Relaxed surfaces of AlFe8 (R-3)

Miller indices refer to the conventional cell with roughly a = 7.0 Å, c = 7.5 Å. A slab's termination, or an adsorbate's site, needn't be the most stable one. Unless it was free, the lattice is the bulk crystal's, which may come from another functional.

A (10-11) slab with H added as an adsorbate (Al4Fe32H, net moment 79 μB), relaxed in RPBE with the first 18 atoms held:
37
Lattice="4.3445 4.7691 0 -5.2352 4.7691 0 0 0 23.0893" pbc="T T F"
Fe -3.273 5.465 5.927
Fe 1.517 5.465 5.927
Al -0.939 4.324 6.332
Al 3.85 4.324 6.332
Fe -3.458 3.173 6.863
Fe 1.332 3.173 6.863
Fe -1.292 1.974 7.35
Fe -1.737 6.743 7.35
Fe 0.863 0.957 7.96
Fe 0.418 5.726 7.96
Fe -2.215 4.583 8.507
Fe 2.575 4.583 8.507
Fe -0.012 3.489 8.923
Fe -0.458 8.258 8.923
Fe 2.134 2.343 9.481
Fe 1.689 7.112 9.481
Fe -0.467 1.307 10.025
Fe -0.912 6.076 10.025
Fe -3.565 4.911 10.551
Fe 1.22 4.91 10.555
Al -1.334 3.79 11.081
Al -1.781 8.554 11.074
Fe 0.898 2.669 11.627
Fe 0.455 7.44 11.628
Fe -2.209 6.273 12.175
Fe 2.583 6.277 12.165
Fe -4.793 5.218 12.681
Fe -0.011 5.219 12.694
Fe -2.678 4.081 13.279
Fe 2.118 4.087 13.271
Fe -0.443 2.967 13.749
Fe -0.909 7.741 13.732
Fe 1.29 6.557 14.227
Fe -3.478 6.585 14.256
Fe 3.576 5.439 14.677
Fe -1.23 5.485 14.686
H 0.248 2.09 15.192

A (10-11) slab with H added as an adsorbate (Al4Fe32H, net moment 78.9 μB), relaxed in RPBE with the first 18 atoms held:
37
Lattice="4.3445 4.7691 0 -5.2352 4.7691 0 0 0 23.0893" pbc="T T F"
Fe -3.273 5.465 5.927
Fe 1.517 5.465 5.927
Al -0.939 4.324 6.332
Al 3.85 4.324 6.332
Fe -3.458 3.173 6.863
Fe 1.332 3.173 6.863
Fe -1.292 1.974 7.35
Fe -1.737 6.743 7.35
Fe 0.863 0.957 7.96
Fe 0.418 5.726 7.96
Fe -2.215 4.583 8.507
Fe 2.575 4.583 8.507
Fe -0.012 3.489 8.923
Fe -0.458 8.258 8.923
Fe 2.134 2.343 9.481
Fe 1.689 7.112 9.481
Fe -0.467 1.307 10.025
Fe -0.912 6.076 10.025
Fe 1.221 4.908 10.55
Fe -3.57 4.911 10.553
Al -1.342 3.79 11.082
Al -1.78 8.559 11.078
Fe 0.889 2.668 11.633
Fe 0.456 7.442 11.622
Fe -2.211 6.273 12.163
Fe 2.586 6.268 12.161
Fe -4.79 5.22 12.69
Fe 0.002 5.231 12.679
Fe -2.697 4.08 13.3
Fe 2.103 4.083 13.276
Fe -0.448 2.959 13.742
Fe -0.911 7.725 13.714
Fe -3.49 6.583 14.238
Fe 1.289 6.55 14.233
H -1.811 3.597 14.741
Fe 3.582 5.434 14.68
Fe -1.201 5.476 14.677

A (10-11) slab with H added as an adsorbate (Al4Fe32H, net moment 78.9 μB), relaxed in RPBE with the first 18 atoms held:
37
Lattice="4.3445 4.7691 0 -5.2352 4.7691 0 0 0 23.0893" pbc="T T F"
Fe -3.273 5.465 5.927
Fe 1.517 5.465 5.927
Al -0.939 4.324 6.332
Al 3.85 4.324 6.332
Fe -3.458 3.173 6.863
Fe 1.332 3.173 6.863
Fe -1.292 1.974 7.35
Fe -1.737 6.743 7.35
Fe 0.863 0.957 7.96
Fe 0.418 5.726 7.96
Fe -2.215 4.583 8.507
Fe 2.575 4.583 8.507
Fe -0.012 3.489 8.923
Fe -0.458 8.258 8.923
Fe 2.134 2.343 9.481
Fe 1.689 7.112 9.481
Fe -0.467 1.307 10.025
Fe -0.912 6.076 10.025
Fe -3.569 4.908 10.556
Fe 1.219 4.908 10.551
Al -1.333 3.787 11.074
Al 3.452 3.789 11.082
Fe 0.902 2.669 11.632
Fe 0.452 7.436 11.625
Fe -2.204 6.271 12.169
Fe 2.584 6.274 12.166
Fe -4.793 5.229 12.693
Fe -0.011 5.22 12.692
Fe -2.679 4.079 13.277
Fe 2.088 4.087 13.29
Fe -0.447 2.973 13.725
Fe -0.896 7.746 13.709
Fe 1.297 6.566 14.227
Fe -3.452 6.552 14.28
Fe -0.776 0.708 14.684
Fe -1.224 5.485 14.718
H -2.525 6.052 15.651

A (10-11) slab with CO added as an adsorbate (Al4CFe32O, net moment 78 μB), relaxed in RPBE with the first 18 atoms held:
38
Lattice="4.3445 4.7691 0 -5.2352 4.7691 0 0 0 23.0893" pbc="T T F"
Fe -3.273 5.465 5.927
Fe 1.517 5.465 5.927
Al -0.939 4.324 6.332
Al 3.85 4.324 6.332
Fe -3.458 3.173 6.863
Fe 1.332 3.173 6.863
Fe -1.292 1.974 7.35
Fe -1.737 6.743 7.35
Fe 0.863 0.957 7.96
Fe 0.418 5.726 7.96
Fe -2.215 4.583 8.507
Fe 2.575 4.583 8.507
Fe -0.012 3.489 8.923
Fe -0.458 8.258 8.923
Fe 2.134 2.343 9.481
Fe 1.689 7.112 9.481
Fe -0.467 1.307 10.025
Fe -0.912 6.076 10.025
Fe -3.572 4.91 10.558
Fe 1.218 4.911 10.557
Al -1.334 3.792 11.074
Al 3.45 3.793 11.076
Fe 0.893 2.669 11.62
Fe 0.448 7.444 11.629
Fe -2.209 6.275 12.146
Fe 2.588 6.278 12.171
Fe 0.439 0.481 12.701
Fe -0.009 5.229 12.692
Fe -2.686 4.109 13.267
Fe 2.086 4.079 13.269
Fe -0.476 2.965 13.711
Fe -0.896 7.74 13.691
Fe 1.321 6.605 14.216
Fe -3.507 6.64 14.294
Fe -1.243 5.52 14.668
Fe 3.582 5.448 14.761
C 2.856 3.334 15.016
O 3.039 3.975 16.099

A (10-11) slab with CO added as an adsorbate (Al4CFe32O, net moment 77.5 μB), relaxed in RPBE with the first 18 atoms held:
38
Lattice="4.3445 4.7691 0 -5.2352 4.7691 0 0 0 23.0893" pbc="T T F"
Fe -3.273 5.465 5.927
Fe 1.517 5.465 5.927
Al -0.939 4.324 6.332
Al 3.85 4.324 6.332
Fe -3.458 3.173 6.863
Fe 1.332 3.173 6.863
Fe -1.292 1.974 7.35
Fe -1.737 6.743 7.35
Fe 0.863 0.957 7.96
Fe 0.418 5.726 7.96
Fe -2.215 4.583 8.507
Fe 2.575 4.583 8.507
Fe -0.012 3.489 8.923
Fe -0.458 8.258 8.923
Fe 2.134 2.343 9.481
Fe 1.689 7.112 9.481
Fe -0.467 1.307 10.025
Fe -0.912 6.076 10.025
Fe 1.22 4.912 10.549
Fe -3.567 4.909 10.555
Al -1.334 3.791 11.079
Al 3.444 3.789 11.08
Fe 0.906 2.67 11.625
Fe 0.452 7.441 11.612
Fe -2.204 6.281 12.17
Fe 2.585 6.277 12.161
Fe 0.425 0.469 12.66
Fe 0 5.234 12.678
Fe -2.672 4.095 13.312
Fe 2.094 4.091 13.297
Fe -0.452 2.986 13.688
Fe -0.916 7.754 13.726
Fe 1.322 6.598 14.23
Fe -3.442 6.581 14.281
C -4.107 4.374 14.55
Fe -0.804 0.737 14.708
Fe -1.175 5.478 14.673
O -4.278 5.032 15.681

A (10-11) slab with CO added as an adsorbate (Al4CFe32O, net moment 77.6 μB), relaxed in RPBE with the first 18 atoms held:
38
Lattice="4.3445 4.7691 0 -5.2352 4.7691 0 0 0 23.0893" pbc="T T F"
Fe -3.273 5.465 5.927
Fe 1.517 5.465 5.927
Al -0.939 4.324 6.332
Al 3.85 4.324 6.332
Fe -3.458 3.173 6.863
Fe 1.332 3.173 6.863
Fe -1.292 1.974 7.35
Fe -1.737 6.743 7.35
Fe 0.863 0.957 7.96
Fe 0.418 5.726 7.96
Fe -2.215 4.583 8.507
Fe 2.575 4.583 8.507
Fe -0.012 3.489 8.923
Fe -0.458 8.258 8.923
Fe 2.134 2.343 9.481
Fe 1.689 7.112 9.481
Fe -0.467 1.307 10.025
Fe -0.912 6.076 10.025
Fe -3.568 4.909 10.551
Fe 1.222 4.907 10.554
Al -1.336 3.79 11.077
Al -1.78 8.556 11.082
Fe 0.893 2.662 11.628
Fe 0.458 7.438 11.623
Fe -2.212 6.273 12.163
Fe 2.591 6.278 12.156
Fe -4.778 5.233 12.688
Fe -0.003 5.221 12.683
Fe -2.69 4.097 13.278
Fe 2.088 4.088 13.273
Fe -0.489 2.944 13.701
Fe -0.888 7.734 13.706
Fe 1.329 6.578 14.229
Fe -3.495 6.608 14.317
Fe 3.56 5.362 14.67
Fe -1.173 5.474 14.676
C 2.975 3.49 15.046
O 2.488 2.841 16.026
